Relaxed structures from a DFT study of interstitial H near the interface of SiO2 on the polar faces of 4H-SiC

They can include metastable forms and reference structures, such as a clean host or a free molecule. Learned potentials proposed many of the starting structures, and made any amorphous part.

A periodic cell (C91H9O63Si120, charge +1), relaxed in r2SCAN:
283
Lattice="11.0972 0 0 -0.4268 11.089 0 -0.8096 0.6209 25.9901" pbc="T T T"
C 4.06 4.634 0.502
C 4.931 1.633 0.641
C 3.169 7.624 0.622
C 7.959 1.04 0.73
C 0.97 5.301 0.721
C 6.157 6.862 0.695
C 8.275 9.026 0.695
C 10.849 0.112 0.754
C 1.885 2.381 0.753
C 10.012 3.05 0.777
C 7.032 3.889 0.772
C 9.181 6.066 0.811
C 0.182 8.288 0.797
C 5.302 9.814 0.777
C 2.316 10.559 0.751
Si 3.625 2.897 1.228
Si 2.752 5.852 1.164
Si 6.595 2.174 1.341
Si 5.738 5.129 1.288
Si 7.852 7.32 1.346
Si 4.876 8.084 1.327
Si 1.894 8.817 1.336
Si 7.032 10.32 1.263
Si 1.458 0.66 1.371
Si 0.604 3.578 1.375
Si 8.736 4.316 1.384
Si -0.226 6.585 1.429
Si 9.982 9.499 1.369
Si 4.032 11.041 1.354
Si 9.632 1.364 1.487
C 2.75 5.842 3.122
C 6.594 2.15 3.231
C 3.62 2.897 3.159
C 5.729 5.11 3.191
C 7.875 7.318 3.231
C 4.878 8.07 3.213
C 1.905 8.804 3.227
C 7.034 10.31 3.187
C 4.035 11.035 3.236
C 1.468 0.667 3.254
C 9.602 1.387 3.325
C 0.619 3.608 3.257
C 8.736 4.354 3.259
C -0.222 6.571 3.285
C 10 9.52 3.253
Si 3.184 1.177 3.849
Si 5.31 3.385 3.836
Si 2.341 4.124 3.814
Si 7.439 5.593 3.849
Si 4.449 6.34 3.817
Si 1.497 7.071 3.845
Si 6.592 8.57 3.83
Si 6.171 0.427 3.854
Si 0.21 1.894 3.913
Si 8.299 2.631 3.884
Si 10.445 4.843 3.885
Si 9.582 7.803 3.882
Si 3.607 9.305 3.858
Si 0.619 10.025 3.873
Si 8.726 10.75 3.891
C 5.314 3.38 5.742
C 2.344 4.124 5.732
C 7.443 5.595 5.745
C 4.455 6.342 5.727
C 1.495 7.072 5.746
C 6.591 8.564 5.735
C 6.171 0.416 5.752
C 3.185 1.172 5.757
C 0.202 1.896 5.792
C 8.298 2.63 5.769
C 10.444 4.848 5.769
C 9.586 7.806 5.769
C 3.609 9.303 5.758
C 0.623 10.029 5.772
C 8.726 10.754 5.776
Si 1.483 0.668 6.398
Si 9.581 1.394 6.382
Si 6.587 2.137 6.373
Si 3.614 2.892 6.38
Si 0.641 3.627 6.377
Si 8.729 4.36 6.369
Si 5.731 5.11 6.356
Si 2.764 5.843 6.377
Si -0.215 6.578 6.367
Si 7.866 7.327 6.359
Si 4.886 8.066 6.366
Si 1.909 8.797 6.384
Si 10.012 9.531 6.394
Si 7.017 10.277 6.39
Si 4.038 11.025 6.384
C 5.73 5.112 8.248
C -0.21 6.583 8.25
C 7.865 7.333 8.242
C 1.482 0.671 8.295
C 9.58 1.392 8.261
C 6.584 2.128 8.264
C 3.617 2.886 8.288
C 0.647 3.628 8.262
C 8.734 4.358 8.254
C 2.762 5.842 8.283
C 4.889 8.064 8.269
C 1.909 8.798 8.281
C 10.014 9.536 8.285
C 7.017 10.28 8.289
C 4.037 11.022 8.289
Si 6.997 3.859 8.837
Si 9.165 6.116 8.828
Si 7.878 0.917 8.913
Si 4.886 1.652 8.935
Si 1.913 2.402 8.923
Si 10.042 3.107 8.85
Si 4.036 4.61 8.915
Si 1.055 5.348 8.909
Si 6.167 6.832 8.888
Si 3.19 7.567 8.915
Si 0.2 8.302 8.901
Si 8.299 9.047 8.903
Si 5.311 9.785 8.92
Si 2.334 10.523 8.915
Si -0.661 11.266 8.908
C 10.055 3.095 10.718
C 6.99 3.849 10.698
C 9.165 6.121 10.683
C 7.883 0.921 10.834
C 1.913 2.41 10.842
C 4.042 4.611 10.835
C 1.054 5.345 10.827
C 6.169 6.83 10.796
C 3.194 7.569 10.828
C 0.196 8.297 10.799
C 8.298 9.047 10.806
C 5.312 9.785 10.832
C 2.33 10.525 10.81
C -0.663 11.275 10.806
C 4.885 1.651 10.878
Si 8.739 4.357 11.107
Si 1.476 0.674 11.417
Si 6.613 2.161 11.443
Si 5.775 5.094 11.387
Si -0.254 6.565 11.403
Si 7.887 7.302 11.394
Si 1.898 8.801 11.424
Si 10.017 9.544 11.405
Si 7.022 10.278 11.446
Si 9.594 1.424 11.453
Si 3.606 2.903 11.496
Si 0.607 3.624 11.458
Si 2.763 5.847 11.456
Si 4.902 8.062 11.463
Si 4.023 10.996 11.482
C 8.746 4.343 12.836
C 1.482 0.68 13.279
C 5.822 5.08 13.296
C -0.282 6.537 13.313
C 7.904 7.273 13.298
C 1.879 8.799 13.305
C 10.018 9.561 13.28
C 7.022 10.279 13.344
C 9.591 1.45 13.441
C 6.633 2.171 13.408
C 0.569 3.625 13.418
C 2.783 5.861 13.373
C 4.92 8.055 13.415
C 4.021 10.979 13.413
C 3.593 2.925 13.508
Si 7.655 5.447 13.811
Si 8.384 2.878 13.882
Si 5.36 3.405 13.894
Si 10.207 4.798 13.86
Si 4.546 6.306 13.912
Si 1.42 7.08 13.911
Si 9.599 7.819 13.867
Si 0.619 10.047 13.901
Si 8.732 10.776 13.946
Si 6.167 0.412 13.974
Si 3.163 1.137 13.984
Si 0.231 1.874 14.003
Si 6.663 8.525 13.976
Si 3.554 9.214 14.042
Si 2.238 4.204 14.057
C 8.73 4.408 15.164
H 1.263 7.153 15.359
O 9.533 7.95 15.5
O 6.035 0.458 15.599
O 2.955 1.027 15.617
O 4.802 6.154 15.552
O 6.979 8.562 15.614
O 0.669 10.215 15.55
O 8.723 10.522 15.582
O 0.427 1.666 15.668
O 5.665 3.666 15.698
O 1.967 4.488 15.673
O 3.33 8.943 15.664
Si 1.522 0.548 16.243
H 6.317 3.078 16.155
Si 8.479 9.009 16.151
H 8.73 4.458 16.251
Si 5.172 5.038 16.628
H 10.326 1.754 17.034
Si 2.363 5.136 17.11
O 2.453 6.748 17.111
Si 3.074 8.255 17.125
Si 6.173 0.714 17.173
O 7.32 1.883 17.297
O 3.859 4.553 17.394
O 8.728 8.958 17.721
O 4.834 1.427 17.761
O 6.252 5.357 17.751
O 4.546 8.168 17.785
O 1.205 11.511 17.844
O 9.904 1.516 17.872
O 6.088 10.399 17.888
O 2.096 9.117 18.079
O 1.483 4.581 18.341
Si 8.54 2.178 18.368
O 8.676 3.792 18.513
O 8.911 6.477 18.709
Si 5.564 9.056 18.661
Si 8.374 7.989 18.962
Si 1.46 10.329 18.956
O 6.76 8.063 19.084
Si 4.528 2.201 19.166
O 2.978 2.612 19.283
O 5.49 3.466 19.379
Si 5.874 5.03 19.355
Si 8.694 5.08 19.507
O 0.041 10.003 19.64
O 8.108 1.446 19.742
Si 1.859 3.702 19.671
H 4.805 5.892 19.845
O 4.807 9.556 19.976
O 0.509 2.979 20.196
O 7.232 5.207 20.204
O 2.475 10.68 20.189
O 4.949 1.159 20.31
O 9.038 8.575 20.294
O 9.818 4.869 20.631
Si 4.026 10.761 20.697
Si 10.078 9.692 20.823
O 2.414 4.651 20.886
Si 8.632 1.163 21.252
Si -0.529 3.592 21.299
O 9.229 10.993 21.275
O 9.478 2.48 21.693
O 1.034 6.698 21.756
O -0.236 9.038 22.078
O 7.32 0.921 22.183
Si 1.633 5.25 22.189
O 4.503 10.653 22.236
O 0.396 4.207 22.498
Si 0.185 7.645 22.763
Si 5.61 11.518 23.072
O 9.955 6.804 23.201
O 2.52 5.511 23.513
O 5.212 1.573 23.822
O 1.139 7.92 24.046
O 8.831 4.462 24.091
O 4.104 3.702 24.217
O 9.759 2.033 24.302
O 5.075 5.991 24.304
O 3.934 8.184 24.264
O 6.674 8.248 24.271
O 2.385 10.118 24.328
O 8.707 10.377 24.323
O 6.162 10.656 24.305
O -0.003 11.241 24.324
O 2.617 1.586 24.361
Si 9.583 5.881 24.471
Si 3.675 5.177 24.608
Si 4.07 2.207 24.748
Si 5.319 7.514 24.816
Si 2.44 8.564 24.764
Si 7.317 9.669 24.832
Si 1.496 11.321 24.899
Si 9.63 11.628 24.879
Si 8.795 3.123 25.039
O 7.443 2.14 25.32
O -0.098 5.669 25.28
O 8.54 6.765 25.352
H 0.994 3.014 25.648
H 6.254 4.498 25.667
H -0.647 8.862 25.691
H 4.459 10.445 25.675

A periodic cell (C91H9O63Si120, charge +2, net moment 1 μB), relaxed in r2SCAN:
283
Lattice="11.0972 0 0 -0.4268 11.089 0 -0.8096 0.6209 25.9901" pbc="T T T"
C 4.052 4.627 0.5
C 4.916 1.628 0.648
C 3.162 7.617 0.619
C 7.949 1.031 0.73
C 0.963 5.293 0.72
C 6.15 6.855 0.695
C 8.268 9.015 0.702
C 10.839 0.103 0.757
C 1.875 2.375 0.754
C 10.002 3.042 0.778
C 7.023 3.881 0.772
C 9.175 6.056 0.811
C 0.173 8.28 0.796
C 5.291 9.808 0.784
C 2.306 10.551 0.751
Si 3.614 2.893 1.226
Si 2.746 5.846 1.157
Si 6.584 2.166 1.337
Si 5.73 5.122 1.283
Si 7.845 7.31 1.344
Si 4.868 8.076 1.322
Si 1.887 8.809 1.329
Si 7.023 10.312 1.26
Si 1.448 0.653 1.366
Si 0.594 3.571 1.372
Si 8.728 4.308 1.381
Si -0.234 6.576 1.424
Si 9.973 9.49 1.367
Si 4.021 11.034 1.353
Si 9.622 1.356 1.485
C 2.743 5.836 3.123
C 6.587 2.145 3.231
C 3.61 2.894 3.161
C 5.722 5.104 3.191
C 7.868 7.31 3.232
C 4.871 8.063 3.214
C 1.897 8.797 3.224
C 7.026 10.305 3.189
C 4.026 11.03 3.237
C 1.459 0.663 3.253
C 9.593 1.383 3.326
C 0.609 3.603 3.258
C 8.727 4.349 3.261
C -0.229 6.564 3.284
C 9.992 9.515 3.255
Si 6.163 0.424 3.848
Si 3.176 1.173 3.84
Si 5.302 3.381 3.83
Si 2.33 4.119 3.809
Si 7.431 5.587 3.845
Si 4.442 6.333 3.811
Si 1.488 7.065 3.837
Si 6.586 8.564 3.824
Si 3.599 9.3 3.848
Si 0.201 1.89 3.907
Si 8.29 2.626 3.88
Si 10.437 4.837 3.881
Si 9.575 7.797 3.875
Si 0.612 10.02 3.862
Si 8.719 10.747 3.886
C 5.307 3.377 5.742
C 2.332 4.12 5.735
C 7.437 5.59 5.75
C 4.451 6.335 5.728
C 1.484 7.068 5.745
C 6.588 8.56 5.735
C 6.165 0.418 5.752
C 3.178 1.168 5.75
C 0.194 1.893 5.792
C 8.291 2.629 5.773
C 10.434 4.845 5.773
C 9.579 7.803 5.767
C 3.603 9.3 5.751
C 0.617 10.026 5.764
C 8.72 10.756 5.778
Si 1.478 0.664 6.382
Si 9.575 1.398 6.381
Si 6.58 2.139 6.372
Si 3.606 2.887 6.366
Si 0.627 3.622 6.375
Si 8.721 4.357 6.366
Si 5.727 5.102 6.353
Si 2.756 5.84 6.362
Si -0.226 6.574 6.361
Si 7.863 7.321 6.353
Si 4.879 8.064 6.351
Si 1.903 8.795 6.368
Si 10.007 9.53 6.377
Si 7.01 10.276 6.377
Si 4.032 11.024 6.37
C 1.479 0.668 8.281
C 9.576 1.403 8.275
C 6.58 2.137 8.277
C 3.608 2.882 8.277
C 0.628 3.623 8.278
C 8.726 4.358 8.264
C 5.729 5.103 8.261
C 2.755 5.841 8.271
C -0.225 6.579 8.259
C 7.866 7.327 8.251
C 4.881 8.066 8.255
C 1.904 8.797 8.269
C 10.01 9.538 8.27
C 7.01 10.282 8.277
C 4.033 11.022 8.278
Si 9.154 6.096 8.84
Si 7.87 0.916 8.904
Si 4.878 1.651 8.925
Si 1.909 2.394 8.901
Si 10.015 3.122 8.876
Si 7.009 3.861 8.86
Si 4.023 4.604 8.89
Si 1.053 5.347 8.888
Si 6.154 6.837 8.862
Si 3.184 7.567 8.895
Si 0.197 8.306 8.876
Si 8.296 9.055 8.873
Si 5.304 9.787 8.902
Si 2.332 10.522 8.897
Si -0.661 11.266 8.888
C 9.152 6.098 10.737
C 7.876 0.922 10.818
C 1.915 2.399 10.819
C 10.019 3.121 10.797
C 7.008 3.859 10.763
C 4.016 4.603 10.81
C 1.054 5.345 10.809
C 6.155 6.84 10.768
C 3.188 7.57 10.812
C 0.197 8.306 10.779
C 8.3 9.067 10.778
C 5.306 9.789 10.817
C 2.332 10.524 10.792
C -0.658 11.273 10.782
C 4.878 1.653 10.866
Si 8.722 4.363 11.274
Si 5.729 5.104 11.325
Si -0.237 6.582 11.347
Si 7.869 7.343 11.315
Si 1.479 0.664 11.397
Si 9.59 1.391 11.439
Si 0.632 3.614 11.403
Si 2.763 5.854 11.441
Si 4.888 8.075 11.448
Si 1.903 8.808 11.409
Si 10.019 9.549 11.38
Si 7.01 10.287 11.427
Si 6.599 2.143 11.45
Si 3.604 2.894 11.497
Si 4.019 10.999 11.476
C 8.71 4.377 13.213
C 5.742 5.1 13.226
C 7.879 7.345 13.24
C 1.488 0.671 13.251
C -0.251 6.563 13.283
C 1.883 8.81 13.288
C 10.024 9.54 13.254
C 7.014 10.291 13.32
C 9.607 1.392 13.371
C 6.616 2.154 13.374
C 0.619 3.603 13.374
C 2.775 5.868 13.355
C 4.904 8.07 13.395
C 4.016 10.982 13.407
C 3.601 2.921 13.48
Si 7.438 5.628 13.492
Si 10.419 4.838 13.645
Si 9.597 7.826 13.839
Si 4.512 6.337 13.926
Si 1.455 7.105 13.903
Si 0.622 10.049 13.893
Si 8.735 10.741 13.923
Si 6.155 0.417 13.976
Si 3.163 1.139 13.985
Si 0.235 1.84 13.98
Si 8.349 2.653 13.956
Si 5.366 3.403 13.968
Si 6.62 8.576 13.96
Si 3.549 9.232 14.044
Si 2.286 4.198 14.052
H 1.24 7.164 15.342
O 4.8 6.17 15.536
O 9.498 7.897 15.461
O 0.65 10.218 15.534
O 6.085 0.45 15.588
O 2.95 1.005 15.61
O 0.451 1.676 15.614
C 8.847 3.211 15.637
O 5.616 3.679 15.574
O 1.953 4.49 15.644
O 6.972 8.55 15.578
O 8.737 10.484 15.552
O 3.326 8.928 15.652
H 8.364 4.041 16.142
Si 8.468 8.983 16.139
Si 1.501 0.556 16.238
H 9.642 2.727 16.195
Si 5.193 4.932 16.528
Si 2.386 5.124 17.093
O 2.43 6.739 17.072
Si 3.064 8.239 17.124
Si 6.237 0.704 17.17
O 3.868 4.535 17.349
O 7.518 1.67 17.37
O 4.914 1.45 17.743
O 6.267 5.3 17.664
O 8.74 8.907 17.695
O 4.519 8.141 17.802
O 6.06 10.341 17.842
O 1.186 11.512 17.84
O 2.065 9.11 18.047
O 10.01 1.478 18.11
O 1.5 4.569 18.318
Si 8.575 2.098 18.515
H -0.329 1.763 18.635
O 8.689 3.722 18.597
O 8.935 6.437 18.704
Si 5.56 9.025 18.656
Si 8.379 7.946 18.95
O 6.766 8.026 19.049
Si 1.461 10.318 18.95
Si 4.559 2.202 19.147
O 2.991 2.593 19.253
Si 5.872 5.042 19.271
O 5.482 3.482 19.389
Si 8.685 5.053 19.53
O 0.041 10.026 19.649
Si 1.89 3.697 19.65
H 4.801 5.925 19.718
O 8.013 1.435 19.876
O 4.84 9.54 19.987
O 0.51 2.981 20.151
O 7.205 5.236 20.164
O 2.498 10.658 20.163
O 4.957 1.151 20.294
O 9.047 8.558 20.267
O 9.796 4.851 20.675
Si 4.049 10.753 20.685
Si 10.075 9.672 20.823
O 2.431 4.637 20.869
Si 8.628 1.134 21.339
Si -0.516 3.576 21.302
O 9.216 10.957 21.302
O 9.535 2.434 21.711
O 1.037 6.675 21.745
O -0.232 9.011 22.067
Si 1.653 5.236 22.176
O 4.509 10.654 22.231
O 7.345 0.914 22.303
O 0.434 4.174 22.485
Si 0.19 7.621 22.755
Si 5.595 11.497 23.112
O 9.96 6.783 23.197
O 2.532 5.507 23.501
O 5.19 1.545 23.859
O 1.143 7.904 24.038
O 8.828 4.45 24.09
O 4.096 3.69 24.22
O 9.756 2.023 24.309
O 5.077 5.978 24.31
O 3.935 8.176 24.263
O 6.682 8.225 24.274
O 2.38 10.111 24.328
O 8.684 10.373 24.326
O 6.119 10.616 24.345
O -0.018 11.216 24.328
O 2.591 1.584 24.368
Si 9.582 5.868 24.468
Si 3.675 5.168 24.604
Si 4.045 2.199 24.758
Si 5.318 7.503 24.813
Si 2.439 8.555 24.756
Si 7.306 9.651 24.839
Si 1.483 11.309 24.896
Si 9.617 11.616 24.881
Si 8.788 3.113 25.038
O 7.437 2.127 25.322
O -0.099 5.654 25.281
O 8.543 6.754 25.353
H 0.986 3.009 25.649
H 6.248 4.491 25.667
H -0.657 8.854 25.691
H 4.447 10.438 25.682

A periodic cell (C91H9O63Si120, charge -1), relaxed in r2SCAN:
283
Lattice="11.0972 0 0 -0.4268 11.089 0 -0.8096 0.6209 25.9901" pbc="T T T"
C 4.053 4.64 0.497
C 4.926 1.64 0.634
C 3.16 7.63 0.613
C 10.844 0.117 0.746
C 7.955 1.047 0.723
C 1.879 2.387 0.747
C 0.963 5.307 0.715
C 6.149 6.868 0.688
C 8.266 9.033 0.685
C 2.31 10.565 0.746
C 10.006 3.056 0.773
C 7.025 3.895 0.766
C 9.175 6.072 0.804
C 0.175 8.294 0.791
C 5.296 9.821 0.768
Si 3.62 2.903 1.22
Si 2.746 5.858 1.157
Si 6.588 2.179 1.334
Si 5.73 5.135 1.281
Si 7.845 7.328 1.336
Si 4.868 8.09 1.317
Si 1.888 8.823 1.328
Si 7.027 10.326 1.254
Si 4.027 11.048 1.346
Si 1.45 0.665 1.364
Si 0.597 3.584 1.369
Si 8.731 4.322 1.377
Si -0.233 6.59 1.423
Si 9.974 9.506 1.358
Si 9.628 1.369 1.479
C 2.744 5.846 3.115
C 1.462 0.672 3.247
C 6.588 2.154 3.224
C 3.614 2.901 3.152
C 5.722 5.115 3.184
C 7.869 7.323 3.222
C 4.871 8.075 3.204
C 1.899 8.808 3.22
C 9.993 9.524 3.245
C 7.028 10.315 3.179
C 4.029 11.039 3.229
C 9.596 1.391 3.317
C 0.613 3.612 3.251
C 8.729 4.359 3.252
C -0.228 6.575 3.278
Si 6.165 0.432 3.849
Si 3.179 1.181 3.845
Si 5.304 3.39 3.832
Si 2.335 4.128 3.811
Si 7.432 5.598 3.844
Si 4.443 6.344 3.813
Si 1.491 7.075 3.841
Si 6.585 8.575 3.825
Si 0.204 1.898 3.909
Si 8.293 2.635 3.879
Si 10.439 4.847 3.881
Si 9.575 7.808 3.877
Si 3.6 9.31 3.853
Si 0.612 10.029 3.868
Si 8.72 10.754 3.886
C 6.165 0.419 5.744
C 5.308 3.382 5.735
C 2.338 4.127 5.725
C 7.437 5.598 5.737
C 4.449 6.345 5.719
C 1.489 7.075 5.738
C 6.585 8.568 5.727
C 3.603 9.306 5.75
C 3.179 1.174 5.75
C 0.196 1.899 5.785
C 8.292 2.633 5.761
C 10.438 4.851 5.761
C 9.58 7.809 5.761
C 0.617 10.031 5.764
C 8.72 10.757 5.769
Si 1.477 0.67 6.397
Si 9.574 1.397 6.382
Si 6.582 2.139 6.373
Si 3.608 2.894 6.381
Si 0.635 3.63 6.376
Si 8.723 4.362 6.368
Si 5.725 5.112 6.356
Si 2.758 5.845 6.376
Si -0.221 6.58 6.366
Si 7.86 7.329 6.358
Si 4.88 8.069 6.365
Si 1.903 8.8 6.383
Si 10.006 9.534 6.393
Si 7.011 10.28 6.39
Si 4.033 11.028 6.384
C 8.728 4.359 8.244
C 5.723 5.113 8.239
C -0.216 6.584 8.242
C 7.859 7.335 8.233
C 1.476 0.672 8.286
C 9.574 1.394 8.254
C 6.579 2.129 8.256
C 3.611 2.887 8.28
C 0.641 3.63 8.254
C 2.756 5.843 8.274
C 4.883 8.066 8.26
C 1.904 8.799 8.272
C 10.008 9.538 8.277
C 7.012 10.283 8.281
C 4.032 11.023 8.281
Si 6.99 3.859 8.841
Si 9.159 6.115 8.829
Si 7.872 0.92 8.92
Si 4.881 1.654 8.941
Si 1.907 2.403 8.926
Si 10.036 3.108 8.854
Si 4.03 4.61 8.919
Si 1.05 5.348 8.912
Si 6.161 6.833 8.889
Si 3.186 7.567 8.915
Si 0.195 8.303 8.902
Si 8.293 9.049 8.905
Si 5.307 9.786 8.922
Si 2.329 10.524 8.914
Si -0.667 11.269 8.911
C 10.048 3.096 10.713
C 6.982 3.848 10.691
C 9.159 6.119 10.675
C 7.877 0.924 10.83
C 1.905 2.411 10.83
C 4.035 4.609 10.825
C 1.049 5.344 10.82
C 6.164 6.83 10.783
C 3.191 7.568 10.819
C 0.191 8.297 10.79
C 8.293 9.048 10.797
C 5.309 9.784 10.824
C 2.326 10.524 10.798
C -0.67 11.276 10.8
C 4.88 1.651 10.869
Si 8.729 4.354 11.116
Si 1.472 0.674 11.415
Si 5.769 5.093 11.398
Si -0.261 6.562 11.405
Si 7.879 7.301 11.395
Si 1.895 8.8 11.423
Si 10.011 9.545 11.405
Si 9.585 1.428 11.471
Si 6.605 2.164 11.469
Si 3.599 2.9 11.51
Si 0.6 3.623 11.467
Si 2.762 5.844 11.463
Si 4.9 8.06 11.469
Si 7.018 10.282 11.453
Si 4.021 10.997 11.483
C 8.733 4.335 12.838
C 1.48 0.674 13.265
C 5.812 5.079 13.274
C -0.289 6.534 13.302
C 7.898 7.273 13.284
C 1.878 8.795 13.295
C 10.015 9.559 13.272
C 7.019 10.281 13.339
C 9.585 1.454 13.445
C 6.619 2.174 13.401
C 0.561 3.627 13.413
C 2.781 5.857 13.367
C 4.918 8.052 13.406
C 4.02 10.975 13.395
C 3.581 2.917 13.472
Si 7.634 5.441 13.812
Si 8.358 2.882 13.922
Si 10.187 4.792 13.87
Si 4.555 6.297 13.936
Si 1.416 7.072 13.902
Si 9.592 7.815 13.858
Si 0.618 10.044 13.892
Si 6.161 0.425 13.995
Si 3.167 1.136 13.973
Si 0.231 1.872 14.015
Si 5.348 3.412 13.98
Si 6.66 8.527 13.971
Si 3.558 9.214 14.039
Si 8.728 10.779 13.952
Si 2.241 4.192 14.054
C 8.706 4.427 15.164
H 1.249 7.152 15.347
O 9.53 7.94 15.487
O 0.677 10.2 15.537
O 6.001 0.41 15.599
O 2.987 0.985 15.604
O 0.486 1.659 15.642
O 5.51 3.631 15.605
O 4.802 6.167 15.561
O 6.981 8.551 15.6
O 8.734 10.503 15.576
O 1.988 4.479 15.666
O 3.338 8.93 15.654
Si 1.541 0.539 16.22
Si 8.475 8.997 16.151
H 8.699 4.444 16.25
Si 5.194 4.918 16.542
H 9.584 2.479 16.937
Si 2.394 5.134 17.105
O 2.42 6.75 17.077
Si 3.076 8.236 17.116
Si 6.24 0.726 17.173
O 7.499 1.669 17.295
O 3.876 4.577 17.408
O 6.281 5.281 17.669
O 8.733 8.935 17.713
O 4.901 1.455 17.776
O 4.52 8.129 17.814
O 6.031 10.346 17.844
O 1.192 11.498 17.831
O 2.091 9.115 18.052
H -0.248 1.193 18.181
Si 8.837 2.125 18.201
O 1.508 4.604 18.344
O 8.774 3.769 18.624
O 10.055 1.095 18.708
O 8.952 6.479 18.727
Si 5.558 9.035 18.651
Si 8.375 7.97 18.959
Si 1.467 10.311 18.951
O 6.76 8.041 19.064
Si 4.57 2.227 19.164
O 2.997 2.619 19.285
Si 5.901 5.054 19.277
O 5.46 3.517 19.449
Si 8.714 5.066 19.527
O 7.992 1.593 19.71
Si 1.897 3.729 19.669
H 4.845 5.962 19.719
O 0.07 9.97 19.659
O 4.83 9.544 19.99
O 0.541 3.041 20.207
O 7.228 5.269 20.17
O 2.495 10.665 20.171
O 4.936 1.175 20.327
O 9.021 8.594 20.285
O 9.808 4.932 20.716
Si 4.049 10.767 20.676
Si 10.036 9.739 20.8
O 2.441 4.689 20.894
Si 8.598 1.227 21.128
Si -0.536 3.615 21.292
O 9.169 11.008 21.274
O 9.512 2.477 21.696
O 1.033 6.728 21.758
O -0.281 9.071 22.077
O 7.332 0.965 22.183
Si 1.627 5.271 22.177
O 4.51 10.663 22.231
O 0.407 4.225 22.509
Si 0.162 7.681 22.737
Si 5.629 11.545 23.032
O 9.946 6.826 23.202
O 2.512 5.544 23.516
O 5.212 1.576 23.824
O 1.113 7.953 24.037
O 8.819 4.477 24.096
O 4.09 3.711 24.215
O 9.769 2.049 24.312
O 5.074 5.995 24.307
O 3.92 8.181 24.26
O 6.664 8.258 24.27
O 2.393 10.13 24.332
O 8.708 10.378 24.328
O 6.159 10.676 24.29
O -0.005 11.243 24.323
O 2.609 1.597 24.362
Si 9.582 5.893 24.456
Si 3.665 5.189 24.595
Si 4.069 2.212 24.732
Si 2.425 8.569 24.748
Si 5.31 7.521 24.807
Si 7.304 9.687 24.815
Si 1.494 11.328 24.891
Si 9.625 11.636 24.862
Si 8.792 3.132 25.029
O 7.44 2.15 25.317
O -0.103 5.674 25.276
O 8.541 6.776 25.348
H 0.987 3.02 25.642
H 6.247 4.503 25.662
H -0.653 8.866 25.685
H 4.458 10.455 25.665
